Relaxed structures from a DFT study of RhF adsorbed on Rh(111) precovered with 15.9 Si per nm²

They can include metastable forms and reference structures, such as a clean host or a free molecule. Learned potentials proposed many of the starting structures, and made any amorphous part.

A slab (FRh65Si16), relaxed in rev-vdW-DF2 with the first 32 atoms held:
82
Lattice="10.7803 0 0 -5.3901 9.336 0 0 0 25" pbc="T T F"
Rh 0 1.556 6
Rh 2.695 1.556 6
Rh 5.39 1.556 6
Rh 8.085 1.556 6
Rh -1.347 3.89 6
Rh 1.347 3.89 6
Rh 4.043 3.89 6
Rh 6.738 3.89 6
Rh -2.695 6.224 6
Rh 0 6.224 6
Rh 2.695 6.224 6
Rh 5.39 6.224 6
Rh -4.043 8.558 6
Rh -1.348 8.558 6
Rh 1.348 8.558 6
Rh 4.043 8.558 6
Rh 1.347 0.778 8.2
Rh 4.043 0.778 8.2
Rh 6.738 0.778 8.2
Rh 9.433 0.778 8.2
Rh 0 3.112 8.2
Rh 2.695 3.112 8.2
Rh 5.39 3.112 8.2
Rh 8.085 3.112 8.2
Rh -1.347 5.446 8.2
Rh 1.347 5.446 8.2
Rh 4.043 5.446 8.2
Rh 6.738 5.446 8.2
Rh -2.695 7.78 8.2
Rh 0 7.78 8.2
Rh 2.695 7.78 8.2
Rh 5.39 7.78 8.2
Rh -0.005 0.008 10.359
Rh 2.692 0.005 10.358
Rh 5.383 0.012 10.386
Rh 8.076 0.005 10.36
Rh -1.351 2.34 10.366
Rh 1.342 2.34 10.366
Rh 4.042 2.334 10.384
Rh 6.724 2.334 10.386
Rh -2.696 4.67 10.361
Rh -0.003 4.67 10.375
Rh 2.687 4.67 10.367
Rh 5.384 4.669 10.358
Rh -1.35 7.002 10.361
Rh 1.341 7.002 10.366
Rh 4.033 7.003 10.359
Rh 6.735 7.003 10.357
Rh 2.682 1.543 12.642
Rh 8.1 1.543 12.643
Rh 4.047 3.908 12.642
Rh 6.735 3.912 12.632
Rh -2.693 6.223 12.638
Rh 5.391 6.235 12.614
Rh -1.368 8.55 12.633
Rh -4.051 8.551 12.614
Rh 1.366 8.552 12.643
Rh 4.052 8.552 12.62
Rh 0 1.556 12.659
Rh -1.35 3.889 12.652
Rh 1.349 3.889 12.661
Rh 0 6.226 12.652
Rh 2.695 6.225 12.659
Rh 5.393 1.554 12.778
Si 3.825 2.459 14.517
Si 6.96 2.475 14.515
Si -0.01 9.073 14.515
Si -1.314 2.335 14.612
Si 1.31 2.32 14.611
Si -2.683 4.713 14.608
Si -0.002 4.669 14.584
Si 2.69 4.708 14.611
Si 5.4 4.771 14.563
Si -4.039 7 14.583
Si -1.38 6.97 14.608
Si 1.363 6.972 14.612
Si 4.056 7.007 14.588
Si -2.779 9.277 14.563
Si 2.777 9.289 14.561
Si 5.393 9.323 14.588
Rh 5.398 1.551 15.857
F 5.412 1.54 17.779

A slab (FRh65Si16), relaxed in rev-vdW-DF2 with the first 32 atoms held:
82
Lattice="10.7803 0 0 -5.3901 9.336 0 0 0 25" pbc="T T F"
Rh 0 1.556 6
Rh 2.695 1.556 6
Rh 5.39 1.556 6
Rh 8.085 1.556 6
Rh -1.347 3.89 6
Rh 1.347 3.89 6
Rh 4.043 3.89 6
Rh 6.738 3.89 6
Rh -2.695 6.224 6
Rh 0 6.224 6
Rh 2.695 6.224 6
Rh 5.39 6.224 6
Rh -4.043 8.558 6
Rh -1.348 8.558 6
Rh 1.348 8.558 6
Rh 4.043 8.558 6
Rh 1.347 0.778 8.2
Rh 4.043 0.778 8.2
Rh 6.738 0.778 8.2
Rh 9.433 0.778 8.2
Rh 0 3.112 8.2
Rh 2.695 3.112 8.2
Rh 5.39 3.112 8.2
Rh 8.085 3.112 8.2
Rh -1.347 5.446 8.2
Rh 1.347 5.446 8.2
Rh 4.043 5.446 8.2
Rh 6.738 5.446 8.2
Rh -2.695 7.78 8.2
Rh 0 7.78 8.2
Rh 2.695 7.78 8.2
Rh 5.39 7.78 8.2
Rh 2.687 0.006 10.369
Rh 5.384 -0.001 10.361
Rh 8.081 0.007 10.372
Rh 10.774 0.004 10.377
Rh 1.344 2.334 10.37
Rh 4.039 2.34 10.375
Rh 6.728 2.339 10.376
Rh 9.425 2.334 10.372
Rh -2.697 4.673 10.361
Rh -0.005 4.672 10.359
Rh 2.686 4.673 10.362
Rh 5.384 4.668 10.375
Rh -1.352 7.004 10.358
Rh 1.341 7.004 10.359
Rh 4.04 7.005 10.37
Rh 6.728 7.006 10.369
Rh -1.343 3.89 12.624
Rh 1.338 3.888 12.628
Rh -2.695 6.233 12.62
Rh -0.001 6.224 12.635
Rh 2.692 6.234 12.628
Rh -1.355 8.553 12.62
Rh 1.349 8.553 12.624
Rh 5.388 1.542 12.659
Rh -0.002 1.555 12.673
Rh 2.693 1.556 12.675
Rh 8.083 1.557 12.689
Rh 4.028 3.898 12.657
Rh 6.749 3.899 12.658
Rh 5.389 6.226 12.675
Rh -4.045 8.559 12.663
Rh 4.042 8.56 12.673
Si 1.343 2.346 14.608
Si 4.044 2.336 14.553
Si 6.721 2.345 14.554
Si -1.343 2.359 14.609
Si -2.639 4.712 14.556
Si -0.003 4.675 14.577
Si 2.638 4.701 14.555
Si 5.391 4.666 14.553
Si -4.022 7.004 14.611
Si -1.353 7.005 14.576
Si 1.339 7.002 14.578
Si 4.03 7 14.608
Si -5.383 9.332 14.614
Si -2.686 9.317 14.611
Si -0.01 9.266 14.556
Si 2.676 9.319 14.609
Rh 5.381 3.117 16.22
F 5.415 3.092 18.159

A slab (FRh65Si16), relaxed in rev-vdW-DF2 with the first 32 atoms held:
82
Lattice="10.7803 0 0 -5.3901 9.336 0 0 0 25" pbc="T T F"
Rh 0 1.556 6
Rh 2.695 1.556 6
Rh 5.39 1.556 6
Rh 8.085 1.556 6
Rh -1.347 3.89 6
Rh 1.347 3.89 6
Rh 4.043 3.89 6
Rh 6.738 3.89 6
Rh -2.695 6.224 6
Rh 0 6.224 6
Rh 2.695 6.224 6
Rh 5.39 6.224 6
Rh -4.043 8.558 6
Rh -1.348 8.558 6
Rh 1.348 8.558 6
Rh 4.043 8.558 6
Rh 1.347 0.778 8.2
Rh 4.043 0.778 8.2
Rh 6.738 0.778 8.2
Rh 9.433 0.778 8.2
Rh 0 3.112 8.2
Rh 2.695 3.112 8.2
Rh 5.39 3.112 8.2
Rh 8.085 3.112 8.2
Rh -1.347 5.446 8.2
Rh 1.347 5.446 8.2
Rh 4.043 5.446 8.2
Rh 6.738 5.446 8.2
Rh -2.695 7.78 8.2
Rh 0 7.78 8.2
Rh 2.695 7.78 8.2
Rh 5.39 7.78 8.2
Rh 2.692 0.004 10.368
Rh 5.381 0.005 10.366
Rh 8.081 0.002 10.357
Rh 10.775 0.002 10.358
Rh 1.343 2.342 10.375
Rh 4.035 2.338 10.376
Rh 6.729 2.34 10.366
Rh 9.426 2.333 10.36
Rh -2.698 4.675 10.376
Rh -0.009 4.673 10.376
Rh 2.685 4.668 10.375
Rh 5.385 4.669 10.368
Rh -1.355 7.001 10.376
Rh 1.345 7.008 10.36
Rh 4.039 7.006 10.358
Rh 6.732 7.005 10.366
Rh 0.002 1.548 12.621
Rh 8.074 1.552 12.619
Rh 2.703 6.226 12.621
Rh 5.383 6.225 12.628
Rh -4.047 8.563 12.628
Rh 1.345 8.569 12.62
Rh 4.04 8.559 12.633
Rh 2.694 1.557 12.673
Rh 5.384 1.559 12.662
Rh -1.351 3.871 12.651
Rh 1.34 3.894 12.711
Rh 4.041 3.89 12.673
Rh 6.732 3.889 12.661
Rh -2.701 6.228 12.688
Rh 0.015 6.236 12.651
Rh -1.35 8.563 12.66
Si 5.4 0.006 14.61
Si 8.072 0.008 14.575
Si 1.324 2.305 14.613
Si 4.047 2.331 14.617
Si 6.738 2.322 14.61
Si 9.423 2.251 14.552
Si 8.094 4.62 14.553
Si -0.023 4.68 14.558
Si 2.708 4.702 14.613
Si 5.388 4.685 14.604
Si -1.302 7.018 14.552
Si 4.05 7.015 14.576
Si 6.698 7.025 14.567
Si 1.414 7.051 14.552
Si -2.711 9.329 14.603
Si 5.383 9.323 14.576
Rh -1.407 5.482 16.212
F -2.037 5.85 18.012
